Relaxed point defects in Sc2Si2O7 (C2/m)

Each is one defect in a periodic cell, named by the atoms that it adds and removes. Nearby atoms may have rearranged, and its site needn't be the most stable one. Unless it was free, the lattice is the bulk crystal's, which may come from another functional.

One O vacancy (O55Sc16Si16), relaxed in r2SCAN:
87
Lattice="4.438 0 9.1427 6.5139 8.499 -0.0007 -17.4658 0 -9.1413" pbc="T T T"
Si -13.172 4.228 -7.273
Si -13.031 0 -6.437
Si -9.77 4.228 -6.439
O -12.387 4.221 -5.846
O -10.037 2.885 -5.552
O -13.337 1.329 -5.545
O -10.051 5.56 -5.535
O -6.823 7.171 -5.546
Sc -8.693 1.602 -4.605
Sc -11.994 2.617 -4.56
Sc -5.48 5.882 -4.561
Sc -8.763 6.887 -4.578
O -10.639 1.336 -3.605
O -7.405 2.901 -3.629
O -7.439 5.579 -3.604
O -4.125 7.163 -3.606
O -8.3 0 -3.307
O -5.075 4.284 -3.276
Si -10.944 0 -2.717
Si -7.702 4.231 -2.721
O -12.513 0 -2.348
O -9.252 4.197 -2.285
O -2.738 4.302 -2.286
O -5.991 0 -2.221
Si -7.56 0 -1.853
Si -4.288 4.268 -1.849
O -10.203 0 -1.263
O -3.646 0 -1.26
O -6.915 4.215 -1.294
O -0.401 4.284 -1.295
O -7.865 1.336 -0.965
O -1.309 1.348 -1.01
O -4.551 2.921 -0.966
O 1.963 5.579 -0.967
O -7.823 7.151 -1.009
O -1.351 7.163 -0.965
O -11.099 2.901 -0.94
O -4.585 5.598 -0.941
Sc -9.811 1.602 0.036
Sc -3.227 1.612 0.008
Sc -6.51 2.617 -0.01
Sc -0.027 2.653 -0.008
Sc -6.541 5.846 -0.008
Sc 0.004 5.882 -0.01
Sc -3.297 6.897 0.035
Sc 3.287 6.887 0.007
O -5.167 1.329 0.975
O 1.12 1.314 1.03
O -8.467 2.885 0.982
O -1.939 2.939 0.964
O -1.953 5.614 0.982
O 4.575 5.56 0.964
O -5.394 7.185 1.03
O 1.347 7.171 0.975
O -2.641 0 1.249
O -9.409 0 1.299
O -6.117 4.221 1.277
O 0.397 4.278 1.276
Si -5.473 0 1.867
Si 0.699 0 1.942
Si -2.22 4.271 1.869
O -7.033 0 2.287
O -3.776 4.25 2.286
O 2.738 4.25 2.286
Si -1.736 0 2.629
Si 1.182 4.271 2.703
O -4.657 0 3.274
O 1.603 0 3.323
O -1.435 4.278 3.296
O -2.158 1.314 3.542
O 4.356 7.185 3.541
O 0.901 2.939 3.607
O 0.915 5.614 3.59
Sc 2.259 6.897 4.537
Sc 2.189 1.612 4.564
Sc -1.011 2.653 4.58
Sc 5.503 5.846 4.579
O 3.513 2.921 5.538
O 3.547 5.598 5.513
O 0.271 1.348 5.582
O 6.785 7.151 5.581
O 2.608 0 5.832
O 5.877 4.215 5.866
Si 3.25 4.268 6.421
Si -0.006 0 6.462
Si 3.406 0 7.252
Si 6.664 4.231 7.293
